Relaxed structures from a DFT study of Fe on Al's site in AlN (P63mc)

They can include metastable forms and reference structures, such as a clean host or a free molecule. Learned potentials proposed many of the starting structures, and made any amorphous part.

A periodic cell (Al149FeN150, charge +1, net moment 4 μB), relaxed in DD-r2SCAN (23.6% exact exchange):
300
Lattice="15.468 0 0 -7.734 13.3956 0 0 0 14.8518" pbc="T T T"
Al -0.01 1.792 -0.001
Al 3.065 1.811 0.004
Al 6.215 1.811 0.004
Al 9.29 1.792 -0.001
Al 12.374 1.788 -0.001
Al -1.549 4.464 -0.001
Al 1.541 4.472 -0.001
Al 4.64 4.471 -0.001
Al 7.738 4.472 -0.001
Al 10.828 4.464 -0.001
Al -3.094 7.133 -0.001
Al 0.002 7.137 -0.001
Al 9.277 7.137 -0.001
Al -4.648 9.787 0.004
Al -1.54 9.787 0.004
Al 1.551 9.82 -0.001
Al 7.728 9.82 -0.001
Al -6.223 12.515 0.004
Al 0.035 12.515 0.004
Al 3.101 12.504 -0.001
Al 6.178 12.504 -0.001
N -0.002 1.787 1.89
N 3.085 1.793 1.889
N 6.194 1.793 1.889
N 9.282 1.787 1.89
N 12.374 1.787 1.89
N -1.548 4.465 1.89
N 1.543 4.467 1.89
N 4.64 4.465 1.891
N 7.736 4.467 1.89
N 10.828 4.465 1.89
N -3.094 7.142 1.89
N -0.001 7.141 1.89
N 3.092 7.144 1.89
N 6.187 7.144 1.89
N 9.28 7.141 1.89
N -4.643 9.813 1.889
N -1.545 9.813 1.889
N 1.546 9.824 1.891
N 4.64 9.824 1.89
N 7.734 9.824 1.891
N -6.198 12.506 1.889
N -3.094 12.503 1.879
N 0.009 12.506 1.889
N 3.096 12.504 1.89
N 6.184 12.504 1.89
Al 1.536 0.899 2.481
Al 7.743 0.899 2.481
Al 10.83 0.895 2.476
Al 13.917 0.895 2.476
Al 4.64 0.961 2.469
Al -0.004 3.574 2.476
Al 3.088 3.587 2.478
Al 6.192 3.587 2.478
Al 9.283 3.574 2.476
Al 12.374 3.572 2.476
Al -1.547 6.248 2.476
Al 10.827 6.248 2.476
Al 1.547 6.252 2.477
Al 4.64 6.254 2.476
Al 7.733 6.252 2.477
Al -3.094 8.919 2.481
Al 0.009 8.919 2.478
Al 3.095 8.929 2.476
Al 6.184 8.929 2.476
Al 9.27 8.919 2.478
Al -4.7 11.576 2.469
Al -1.489 11.576 2.469
Al 1.561 11.607 2.478
Al 4.64 11.609 2.477
Al 7.718 11.607 2.478
N 4.64 0.883 4.346
N -4.633 11.614 4.346
N -1.556 11.614 4.346
N 1.546 0.893 4.367
N 7.733 0.893 4.367
N 10.826 0.893 4.366
N 13.921 0.893 4.366
N 0 3.572 4.366
N 3.094 3.57 4.366
N 6.186 3.57 4.366
N 9.28 3.572 4.366
N 12.374 3.572 4.366
N -1.547 6.252 4.366
N 1.546 6.251 4.367
N 4.64 6.251 4.366
N 7.733 6.251 4.367
N 10.827 6.252 4.366
N -3.094 8.931 4.367
N -0.002 8.932 4.366
N 3.092 8.931 4.366
N 6.187 8.931 4.366
N 9.281 8.932 4.366
N 1.544 11.61 4.366
N 4.64 11.61 4.367
N 7.735 11.61 4.366
Al -0.004 1.788 4.953
Al 3.088 1.788 4.952
Al 6.191 1.788 4.952
Al 9.283 1.788 4.953
Al 12.374 1.787 4.951
Al -1.548 4.465 4.951
Al 1.545 4.466 4.953
Al 4.64 4.467 4.953
Al 7.735 4.466 4.953
Al 10.827 4.465 4.951
Al -3.094 7.141 4.953
Al -0.001 7.143 4.953
Al 3.093 7.145 4.952
Al 6.186 7.145 4.952
Al 9.28 7.143 4.953
Al -4.64 9.818 4.952
Al -1.548 9.818 4.952
Al 1.548 9.822 4.953
Al 4.64 9.823 4.952
Al 7.731 9.822 4.953
Al -6.192 12.506 4.952
Al -3.094 12.503 4.959
Al 0.003 12.506 4.952
Al 3.094 12.503 4.953
Al 6.185 12.503 4.953
N 0.001 1.785 6.843
N 3.097 1.783 6.841
N 6.183 1.783 6.841
N 9.278 1.785 6.843
N 12.374 1.786 6.842
N -1.547 4.465 6.842
N 1.547 4.464 6.842
N 4.64 4.464 6.843
N 7.733 4.464 6.842
N 10.827 4.465 6.842
N -3.094 7.146 6.843
N -0.001 7.146 6.842
N 3.093 7.144 6.841
N 6.186 7.144 6.842
N 9.281 7.146 6.842
N -4.64 9.828 6.841
N -1.548 9.828 6.841
N 1.545 9.824 6.843
N 4.64 9.824 6.842
N 7.734 9.824 6.843
N -6.183 12.501 6.841
N -3.094 12.503 6.843
N -0.005 12.501 6.841
N 3.092 12.502 6.842
N 6.188 12.502 6.842
Al 1.546 0.893 7.427
Al 4.64 0.894 7.435
Al 7.734 0.893 7.427
Al 10.828 0.893 7.426
Al 13.92 0.893 7.426
Al -0.001 3.573 7.426
Al 3.093 3.573 7.427
Al 6.186 3.573 7.427
Al 9.281 3.573 7.426
Al 12.374 3.572 7.426
Al -1.547 6.251 7.426
Al 1.547 6.252 7.426
Al 4.64 6.252 7.426
Al 7.733 6.252 7.426
Al 10.827 6.251 7.426
Al -3.094 8.93 7.427
Al 0 8.93 7.427
Al 3.094 8.93 7.426
Al 6.186 8.93 7.426
Al 9.279 8.93 7.427
Al -4.641 11.609 7.435
Al -1.547 11.609 7.435
Al 1.547 11.609 7.427
Al 4.64 11.609 7.426
Al 7.732 11.609 7.427
N 1.547 0.892 9.32
N 4.64 0.891 9.329
N 7.732 0.892 9.32
N 10.827 0.893 9.317
N 13.921 0.893 9.317
N -0.001 3.572 9.317
N 3.093 3.57 9.318
N 6.186 3.57 9.318
N 9.28 3.572 9.317
N 12.374 3.572 9.316
N -1.548 6.252 9.317
N 1.546 6.251 9.316
N 4.64 6.251 9.317
N 7.733 6.251 9.316
N 10.827 6.252 9.317
N -3.094 8.932 9.32
N -0.002 8.932 9.318
N 3.093 8.931 9.317
N 6.187 8.931 9.317
N 9.281 8.932 9.318
N -4.639 11.611 9.329
N -1.549 11.611 9.329
N 1.544 11.61 9.318
N 4.64 11.609 9.316
N 7.735 11.61 9.318
Al -0.003 1.788 9.9
Al 3.09 1.789 9.902
Al 6.189 1.789 9.902
Al 9.283 1.788 9.9
Al 12.374 1.787 9.899
Al -1.548 4.465 9.899
Al 1.545 4.466 9.899
Al 4.64 4.467 9.9
Al 7.735 4.466 9.899
Al 10.828 4.465 9.899
Al -3.094 7.141 9.9
Al 0 7.143 9.899
Al 3.093 7.145 9.9
Al 6.186 7.145 9.9
Al 9.28 7.143 9.899
Al -4.642 9.82 9.902
Al -1.546 9.82 9.902
Al 1.548 9.823 9.9
Al 4.64 9.823 9.9
Al 7.732 9.823 9.9
Al -6.192 12.504 9.902
Al -3.094 12.503 9.908
Al 0.003 12.504 9.902
Al 3.094 12.503 9.899
Al 6.185 12.503 9.899
N -0.001 1.786 11.792
N 3.092 1.786 11.8
N 6.187 1.786 11.8
N 9.281 1.786 11.792
N 12.374 1.787 11.791
N -1.548 4.465 11.791
N 1.545 4.465 11.791
N 4.64 4.465 11.792
N 7.734 4.465 11.791
N 10.827 4.465 11.791
N -3.094 7.144 11.792
N -0.001 7.144 11.791
N 3.093 7.144 11.791
N 6.187 7.144 11.791
N 9.28 7.144 11.791
N -4.641 9.823 11.8
N -1.548 9.823 11.8
N 1.546 9.824 11.792
N 4.64 9.824 11.791
N 7.733 9.824 11.792
N -6.188 12.503 11.8
N -3.094 12.503 11.821
N 0 12.503 11.8
N 3.093 12.503 11.791
N 6.186 12.503 11.791
Al 1.54 0.897 12.376
Al 4.64 0.904 12.361
Al 7.74 0.897 12.376
Al 10.829 0.894 12.374
Al 13.918 0.894 12.374
Al -0.002 3.574 12.374
Al 3.091 3.58 12.375
Al 6.188 3.58 12.375
Al 9.282 3.574 12.374
Al 12.374 3.572 12.374
Al -1.547 6.249 12.374
Al 10.826 6.249 12.374
Al 1.547 6.252 12.373
Al 4.64 6.254 12.374
Al 7.733 6.252 12.373
Al -3.094 8.923 12.376
Al 0.005 8.925 12.375
Al 3.095 8.929 12.374
Al 6.185 8.929 12.374
Al 9.274 8.925 12.375
Al -4.651 11.604 12.361
Al -1.538 11.604 12.361
Al 1.554 11.607 12.375
Al 4.64 11.609 12.373
Al 7.726 11.607 12.375
N 1.542 0.895 14.269
N 4.64 0.936 14.287
N 7.737 0.895 14.269
N 10.828 0.893 14.266
N 13.919 0.893 14.266
N -0.001 3.574 14.266
N 3.09 3.581 14.267
N 6.189 3.581 14.267
N 9.28 3.573 14.266
N 12.374 3.572 14.266
N -1.547 6.25 14.266
N 1.547 6.252 14.265
N 4.64 6.253 14.266
N 7.732 6.252 14.265
N 10.826 6.25 14.266
N -3.094 8.926 14.269
N 0.005 8.924 14.267
N 3.094 8.93 14.266
N 6.185 8.93 14.266
N 9.274 8.924 14.267
N -4.678 11.588 14.287
N -1.511 11.588 14.287
N 1.555 11.608 14.267
N 4.64 11.608 14.265
N 7.724 11.608 14.267
Fe -3.094 12.503 14.816
Al 3.094 7.145 14.85
Al 6.186 7.145 14.85
Al 4.64 9.823 14.85

A periodic cell (Al149FeN150, net moment 5 μB), relaxed in DD-r2SCAN (23.6% exact exchange):
300
Lattice="15.468 0 0 -7.734 13.3956 0 0 0 14.8518" pbc="T T T"
Al 0.001 1.787 0
Al 3.093 1.787 0
Al 6.185 1.787 0
Al 9.272 1.8 0.001
Al 12.382 1.8 0.001
Al -1.545 4.469 0.001
Al 1.547 4.465 0
Al 4.639 4.465 0
Al 7.73 4.469 0.001
Al 10.827 4.467 -0.001
Al -3.094 7.144 -0.001
Al -0.002 7.14 0.001
Al 3.093 7.142 0
Al 6.188 7.14 0.001
Al 9.28 7.144 -0.001
Al -4.641 9.823 -0.001
Al -1.549 9.823 -0.001
Al 1.538 9.809 0.001
Al 4.647 9.809 0.001
Al 7.735 9.823 -0.001
Al -6.183 12.503 0
Al -3.099 12.503 0.001
Al -0.017 12.503 0.001
Al 6.203 12.503 0.001
N -0.001 1.786 1.891
N 3.093 1.787 1.891
N 6.186 1.786 1.891
N 9.279 1.788 1.893
N 12.374 1.788 1.893
N -1.546 4.466 1.892
N 1.546 4.465 1.891
N 4.639 4.465 1.891
N 7.732 4.466 1.892
N 10.827 4.466 1.891
N -3.094 7.144 1.891
N -0.001 7.143 1.892
N 3.093 7.145 1.891
N 6.187 7.143 1.892
N 9.28 7.144 1.891
N -4.641 9.824 1.891
N -1.548 9.823 1.891
N 1.545 9.822 1.893
N 4.641 9.822 1.893
N 7.733 9.823 1.891
N -6.187 12.503 1.892
N -3.096 12.503 1.892
N -0.003 12.502 1.893
N 6.189 12.502 1.893
N 3.093 12.503 1.953
Al 1.546 0.894 2.475
Al 4.639 0.894 2.476
Al 7.733 0.893 2.477
Al 10.827 0.904 2.487
Al 13.921 0.893 2.477
Al 0 3.572 2.475
Al 3.093 3.572 2.476
Al 6.186 3.572 2.476
Al 9.279 3.575 2.476
Al 12.374 3.575 2.476
Al -1.548 6.252 2.476
Al 1.546 6.251 2.475
Al 4.64 6.251 2.476
Al 7.733 6.252 2.476
Al 10.827 6.252 2.475
Al -3.095 8.93 2.475
Al -0.002 8.929 2.476
Al 3.093 8.93 2.477
Al 6.188 8.929 2.476
Al 9.28 8.93 2.475
Al -4.641 11.609 2.476
Al -1.55 11.609 2.476
Al 1.537 11.604 2.487
Al 4.649 11.604 2.487
Al 7.736 11.609 2.476
N 1.546 0.893 4.367
N 4.639 0.893 4.367
N 7.733 0.893 4.368
N 10.827 0.899 4.376
N 13.92 0.893 4.368
N -0.001 3.572 4.367
N 3.093 3.572 4.367
N 6.186 3.572 4.367
N 9.28 3.573 4.367
N 12.374 3.573 4.367
N -1.548 6.252 4.367
N 1.546 6.251 4.367
N 4.64 6.251 4.367
N 7.733 6.252 4.367
N 10.827 6.252 4.366
N -3.095 8.93 4.366
N -0.001 8.93 4.367
N 3.093 8.931 4.368
N 6.187 8.93 4.367
N 9.28 8.93 4.366
N -4.641 11.609 4.367
N -1.549 11.61 4.367
N 1.541 11.607 4.376
N 4.645 11.607 4.376
N 7.735 11.61 4.367
Al 3.093 12.503 4.947
Al 0 1.787 4.951
Al 3.093 1.786 4.951
Al 6.186 1.787 4.951
Al 9.279 1.788 4.954
Al 12.375 1.788 4.954
Al -1.547 4.466 4.951
Al 1.546 4.465 4.951
Al 4.639 4.465 4.951
Al 7.733 4.466 4.951
Al 10.827 4.466 4.951
Al -3.095 7.145 4.951
Al -0.001 7.144 4.951
Al 3.093 7.144 4.951
Al 6.187 7.144 4.951
Al 9.28 7.145 4.951
Al -4.641 9.823 4.951
Al -1.548 9.823 4.951
Al 1.545 9.821 4.954
Al 4.641 9.821 4.954
Al 7.734 9.823 4.951
Al -6.187 12.503 4.951
Al -3.095 12.503 4.951
Al -0.003 12.503 4.954
Al 6.189 12.503 4.954
N 0 1.787 6.841
N 3.093 1.786 6.842
N 6.186 1.787 6.841
N 9.279 1.787 6.844
N 12.375 1.787 6.844
N -1.547 4.466 6.842
N 1.546 4.465 6.842
N 4.639 4.465 6.842
N 7.733 4.466 6.842
N 10.827 4.466 6.841
N -3.094 7.145 6.842
N -0.001 7.144 6.842
N 3.093 7.143 6.841
N 6.186 7.144 6.842
N 9.28 7.144 6.842
N -4.641 9.823 6.842
N -1.548 9.823 6.841
N 1.546 9.822 6.844
N 4.64 9.822 6.844
N 7.734 9.823 6.841
N -6.187 12.503 6.842
N -3.095 12.503 6.842
N -0.002 12.503 6.844
N 3.093 12.503 6.841
N 6.188 12.503 6.844
Al 1.546 0.893 7.426
Al 4.639 0.893 7.426
Al 7.732 0.894 7.426
Al 10.827 0.893 7.425
Al 13.922 0.894 7.426
Al 0 3.572 7.426
Al 3.093 3.572 7.426
Al 6.186 3.572 7.426
Al 9.28 3.574 7.426
Al 12.374 3.574 7.426
Al -1.548 6.251 7.426
Al 1.546 6.251 7.426
Al 4.64 6.251 7.426
Al 7.733 6.251 7.426
Al 10.827 6.252 7.426
Al -3.095 8.93 7.426
Al -0.002 8.93 7.426
Al 3.093 8.929 7.426
Al 6.188 8.93 7.426
Al 9.28 8.93 7.426
Al -4.641 11.61 7.426
Al -1.549 11.609 7.426
Al 1.546 11.61 7.425
Al 4.639 11.61 7.425
Al 7.735 11.609 7.426
N 1.546 0.893 9.317
N 4.639 0.893 9.317
N 7.732 0.894 9.315
N 10.827 0.893 9.318
N 13.922 0.894 9.315
N 0 3.572 9.317
N 3.093 3.572 9.317
N 6.186 3.572 9.317
N 9.28 3.574 9.316
N 12.374 3.574 9.316
N -1.548 6.252 9.316
N 1.546 6.251 9.317
N 4.64 6.251 9.317
N 7.734 6.252 9.316
N 10.827 6.252 9.317
N -3.095 8.93 9.317
N -0.002 8.93 9.316
N 3.093 8.929 9.315
N 6.188 8.93 9.316
N 9.28 8.93 9.317
N -4.641 11.609 9.316
N -1.549 11.609 9.316
N 1.546 11.61 9.318
N 4.64 11.61 9.318
N 7.735 11.609 9.316
Al 0 1.787 9.901
Al 3.093 1.786 9.901
Al 6.186 1.787 9.901
Al 9.278 1.788 9.897
Al 12.376 1.788 9.897
Al -1.547 4.466 9.901
Al 1.546 4.465 9.901
Al 4.64 4.465 9.901
Al 7.733 4.466 9.901
Al 10.827 4.466 9.901
Al -3.094 7.144 9.901
Al -0.001 7.144 9.901
Al 3.093 7.143 9.901
Al 6.187 7.144 9.901
Al 9.28 7.144 9.901
Al -4.641 9.824 9.901
Al -1.548 9.823 9.901
Al 1.546 9.821 9.897
Al 4.64 9.821 9.897
Al 7.734 9.823 9.901
Al -6.187 12.503 9.901
Al -3.095 12.503 9.901
Al -0.003 12.504 9.897
Al 3.093 12.503 9.901
Al 6.189 12.504 9.897
N 0.001 1.787 11.792
N 3.093 1.787 11.792
N 6.185 1.787 11.792
N 9.276 1.789 11.786
N 12.378 1.789 11.786
N -1.546 4.466 11.791
N 1.546 4.465 11.792
N 4.639 4.465 11.792
N 7.732 4.466 11.791
N 10.827 4.465 11.793
N -3.094 7.144 11.792
N -0.001 7.143 11.791
N 3.093 7.143 11.792
N 6.187 7.143 11.791
N 9.28 7.144 11.792
N -4.641 9.824 11.792
N -1.548 9.824 11.793
N 1.546 9.818 11.786
N 4.64 9.818 11.786
N 7.733 9.824 11.793
N -6.187 12.503 11.791
N -3.096 12.503 11.791
N -0.005 12.505 11.786
N 3.093 12.503 11.797
N 6.191 12.505 11.786
Al 1.547 0.893 12.376
Al 4.639 0.893 12.376
Al 7.732 0.894 12.374
Al 10.827 0.903 12.363
Al 13.921 0.894 12.374
Al 0 3.573 12.376
Al 3.093 3.572 12.376
Al 6.186 3.573 12.376
Al 9.279 3.574 12.376
Al 12.375 3.574 12.376
Al -1.547 6.251 12.376
Al 1.546 6.251 12.376
Al 4.64 6.251 12.376
Al 7.733 6.251 12.376
Al 10.827 6.252 12.377
Al -3.095 8.93 12.377
Al -0.001 8.929 12.376
Al 3.093 8.93 12.374
Al 6.187 8.929 12.376
Al 9.28 8.93 12.377
Al -4.641 11.61 12.376
Al -1.55 11.61 12.376
Al 1.537 11.605 12.363
Al 4.648 11.605 12.363
Al 7.735 11.61 12.376
N 10.827 0.96 14.246
N 1.488 11.576 14.246
N 4.698 11.576 14.246
N 1.547 0.894 14.268
N 4.639 0.894 14.268
N 7.732 0.894 14.267
N 13.922 0.894 14.267
N 0 3.573 14.268
N 3.093 3.572 14.267
N 6.185 3.573 14.268
N 9.275 3.582 14.267
N 12.379 3.582 14.267
N -1.548 6.252 14.267
N 1.546 6.25 14.268
N 4.64 6.25 14.268
N 7.734 6.252 14.267
N 10.827 6.253 14.268
N -3.095 8.93 14.268
N -0.007 8.921 14.267
N 3.093 8.929 14.267
N 6.192 8.921 14.267
N 9.281 8.93 14.268
N -4.641 11.609 14.267
N -1.559 11.609 14.267
N 7.745 11.609 14.267
Fe 3.093 12.503 14.843

A periodic cell (Al149FeN150, charge -1, net moment 4 μB), relaxed in DD-r2SCAN (23.6% exact exchange):
300
Lattice="15.468 0 0 -7.734 13.3956 0 0 0 14.8518" pbc="T T T"
Al -0.005 1.783 0
Al 3.092 1.786 0.001
Al 6.189 1.783 0
Al 9.281 1.801 0.001
Al 12.372 1.801 0.001
Al -1.544 4.47 0.003
Al 1.546 4.463 0.001
Al 4.638 4.463 0.001
Al 7.728 4.47 0.003
Al -3.094 7.144 0
Al -0.003 7.137 0.002
Al 3.092 7.145 0
Al 6.187 7.137 0.002
Al 9.278 7.144 0
Al -4.642 9.825 -0.001
Al -6.184 12.503 0.002
Al -3.099 12.503 0.002
N 0 1.787 1.893
N 3.092 1.787 1.893
N 6.185 1.787 1.893
N 9.275 1.797 1.899
N 12.377 1.797 1.899
N -1.544 4.469 1.895
N 1.547 4.464 1.893
N 4.638 4.464 1.893
N 7.729 4.469 1.895
N 10.826 4.469 1.893
N -3.094 7.145 1.893
N -0.001 7.142 1.895
N 3.092 7.143 1.893
N 6.186 7.142 1.895
N 9.279 7.145 1.893
N -4.642 9.824 1.892
N -1.549 9.823 1.891
N 1.543 9.82 1.896
N 4.641 9.82 1.896
N 7.733 9.823 1.891
N -6.186 12.504 1.894
N -3.098 12.504 1.894
N -0.007 12.503 1.893
N 6.192 12.503 1.893
N 3.092 12.517 2.054
Al 1.544 0.893 2.475
Al 4.64 0.893 2.475
Al 7.738 0.891 2.473
Al 10.826 0.899 2.492
Al 13.914 0.891 2.473
Al -0.002 3.571 2.476
Al 3.092 3.572 2.476
Al 6.186 3.571 2.476
Al 9.278 3.575 2.476
Al 12.374 3.575 2.476
Al -1.547 6.253 2.477
Al 1.546 6.252 2.475
Al 4.638 6.252 2.475
Al 7.732 6.253 2.477
Al 10.826 6.252 2.474
Al -3.094 8.932 2.473
Al 0.001 8.932 2.474
Al 3.092 8.937 2.473
Al 6.183 8.932 2.474
Al 9.278 8.932 2.473
Al -4.642 11.61 2.476
Al -1.546 11.611 2.473
Al 1.551 11.618 2.48
Al 4.633 11.618 2.48
Al 7.73 11.611 2.473
N 1.547 0.894 4.367
N 4.638 0.894 4.367
N 7.731 0.894 4.369
N 10.826 0.918 4.391
N 13.921 0.895 4.369
N 0 3.573 4.368
N 3.092 3.572 4.368
N 6.185 3.573 4.368
N 9.277 3.58 4.369
N 12.375 3.58 4.369
N -1.549 6.253 4.369
N 1.545 6.25 4.367
N 4.639 6.25 4.367
N 7.733 6.253 4.369
N 10.826 6.254 4.367
N -3.096 8.931 4.366
N -0.005 8.927 4.367
N 3.092 8.929 4.369
N 6.189 8.927 4.367
N 9.28 8.931 4.366
N -4.642 11.609 4.368
N -1.553 11.609 4.367
N 1.527 11.6 4.385
N 4.657 11.6 4.385
N 7.738 11.609 4.367
Al -0.002 1.786 4.949
Al 6.186 1.786 4.949
Al -0.001 7.144 4.95
Al 3.092 7.145 4.948
Al 6.186 7.144 4.95
Al -4.642 9.824 4.95
Al -1.548 9.824 4.948
Al 7.733 9.824 4.948
Al -6.188 12.503 4.949
Al -3.096 12.503 4.949
Al 3.092 12.504 4.913
Al 3.092 1.786 4.951
Al 9.278 1.792 4.954
Al 12.375 1.792 4.954
Al -1.547 4.467 4.951
Al 1.546 4.465 4.951
Al 4.639 4.465 4.951
Al 7.732 4.467 4.951
Al 10.826 4.467 4.95
Al -3.095 7.146 4.951
Al 9.28 7.146 4.951
Al 1.543 9.823 4.951
Al 4.642 9.823 4.951
Al -0.004 12.502 4.952
Al 6.189 12.502 4.952
N 0.001 1.788 6.84
N 3.092 1.787 6.842
N 6.183 1.788 6.84
N 9.275 1.791 6.845
N 12.377 1.791 6.845
N -1.547 4.467 6.842
N 1.546 4.465 6.842
N 4.638 4.465 6.842
N 7.731 4.467 6.842
N 10.826 4.468 6.842
N -3.095 7.145 6.842
N -0.002 7.143 6.841
N 3.092 7.141 6.839
N 6.186 7.143 6.841
N 9.28 7.145 6.842
N -4.642 9.823 6.842
N -1.55 9.823 6.84
N 1.544 9.819 6.842
N 4.64 9.819 6.842
N 7.734 9.823 6.84
N -6.187 12.503 6.841
N -3.097 12.503 6.841
N -0.006 12.505 6.843
N 3.092 12.503 6.824
N 6.191 12.505 6.843
Al 1.545 0.893 7.426
Al 4.639 0.893 7.426
Al 7.731 0.894 7.424
Al 10.826 0.89 7.415
Al 13.921 0.894 7.424
Al -0.001 3.572 7.426
Al 3.092 3.572 7.427
Al 6.186 3.572 7.426
Al 9.279 3.574 7.426
Al 12.373 3.574 7.426
Al -1.548 6.252 7.426
Al 1.546 6.251 7.426
Al 4.639 6.251 7.426
Al 7.732 6.252 7.426
Al 10.826 6.252 7.428
Al -3.095 8.931 7.427
Al -0.002 8.93 7.424
Al 3.092 8.929 7.421
Al 6.186 8.93 7.424
Al 9.279 8.931 7.427
Al -4.642 11.61 7.426
Al -1.549 11.609 7.424
Al 1.549 11.612 7.414
Al 4.635 11.612 7.414
Al 7.733 11.609 7.424
N 1.546 0.893 9.316
N 4.639 0.893 9.316
N 7.73 0.895 9.31
N 10.826 0.893 9.307
N 13.923 0.895 9.31
N -0.001 3.572 9.317
N 3.092 3.572 9.317
N 6.185 3.572 9.317
N 9.28 3.576 9.315
N 12.373 3.576 9.315
N -1.549 6.251 9.317
N 1.545 6.25 9.316
N 4.639 6.25 9.316
N 7.733 6.251 9.317
N 10.826 6.252 9.318
N -3.095 8.93 9.318
N -0.005 8.928 9.312
N 3.092 8.925 9.307
N 6.189 8.928 9.312
N 9.28 8.93 9.318
N -4.642 11.609 9.316
N -1.551 11.608 9.313
N 1.546 11.61 9.307
N 4.638 11.61 9.307
N 7.736 11.608 9.313
Al -0.003 1.785 9.903
Al 3.092 1.785 9.903
Al 6.187 1.785 9.903
Al 9.28 1.785 9.896
Al 12.373 1.785 9.896
Al -1.549 4.465 9.903
Al 1.545 4.465 9.903
Al 4.64 4.465 9.903
Al 7.733 4.465 9.903
Al 10.826 4.464 9.904
Al -3.095 7.144 9.903
Al -0.001 7.145 9.902
Al 3.092 7.145 9.902
Al 6.186 7.145 9.902
Al 9.279 7.144 9.903
Al -4.642 9.824 9.903
Al -1.547 9.824 9.903
Al 1.547 9.822 9.892
Al 4.638 9.822 9.892
Al 7.731 9.824 9.903
Al -6.189 12.502 9.902
Al -3.094 12.502 9.902
Al -0.001 12.503 9.894
Al 3.092 12.503 9.906
Al 6.185 12.503 9.894
N 0 1.787 11.792
N 3.092 1.786 11.793
N 6.184 1.787 11.792
N 9.272 1.79 11.778
N 12.38 1.79 11.778
N -1.546 4.466 11.791
N 1.546 4.464 11.793
N 4.639 4.464 11.793
N 7.731 4.466 11.791
N 10.826 4.465 11.794
N -3.095 7.144 11.794
N -0.002 7.141 11.79
N 3.092 7.14 11.791
N 6.186 7.141 11.79
N 9.279 7.144 11.794
N -4.642 9.823 11.793
N -1.547 9.823 11.793
N 1.546 9.811 11.772
N 4.639 9.811 11.772
N 7.732 9.823 11.793
N -6.187 12.503 11.79
N -3.097 12.503 11.79
N -0.01 12.507 11.774
N 3.092 12.503 11.795
N 6.194 12.507 11.774
Al 1.544 0.892 12.378
Al 4.64 0.892 12.378
Al 7.737 0.89 12.376
Al 10.826 0.904 12.389
Al 13.915 0.89 12.376
Al -0.002 3.571 12.378
Al 3.092 3.571 12.377
Al 6.187 3.571 12.378
Al 9.278 3.569 12.381
Al 12.374 3.569 12.381
Al -1.547 6.251 12.379
Al 1.545 6.251 12.378
Al 4.639 6.251 12.378
Al 7.732 6.251 12.379
Al 10.826 6.25 12.38
Al -3.093 8.931 12.379
Al 0.003 8.93 12.38
Al 3.092 8.933 12.375
Al 6.181 8.93 12.38
Al 9.278 8.931 12.379
Al -4.642 11.61 12.378
Al -1.545 11.612 12.38
Al 1.535 11.601 12.379
Al 4.65 11.601 12.379
Al 7.729 11.612 12.38
N 10.826 1.039 14.235
N 1.427 11.528 14.218
N 4.758 11.528 14.218
N 1.548 0.895 14.269
N 4.637 0.895 14.269
N 7.731 0.894 14.267
N 13.922 0.894 14.267
N 0.001 3.572 14.27
N 3.092 3.571 14.268
N 6.183 3.572 14.27
N 9.265 3.596 14.27
N 12.387 3.596 14.27
N 1.546 6.246 14.269
N 4.639 6.246 14.269
N -1.548 6.251 14.269
N 7.732 6.251 14.269
N 10.826 6.255 14.27
N -3.097 8.93 14.269
N -0.014 8.905 14.268
N 3.092 8.921 14.266
N 6.198 8.905 14.268
N 9.281 8.93 14.269
N -4.642 11.61 14.269
N -1.572 11.61 14.268
N 7.756 11.61 14.268
Al 10.826 4.464 14.85
Al -1.545 9.824 14.848
Al 1.534 9.817 14.849
Al 4.65 9.817 14.849
Al 7.729 9.824 14.848
Al -0.002 12.489 14.846
Fe 3.092 12.514 14.836
Al 6.186 12.489 14.846
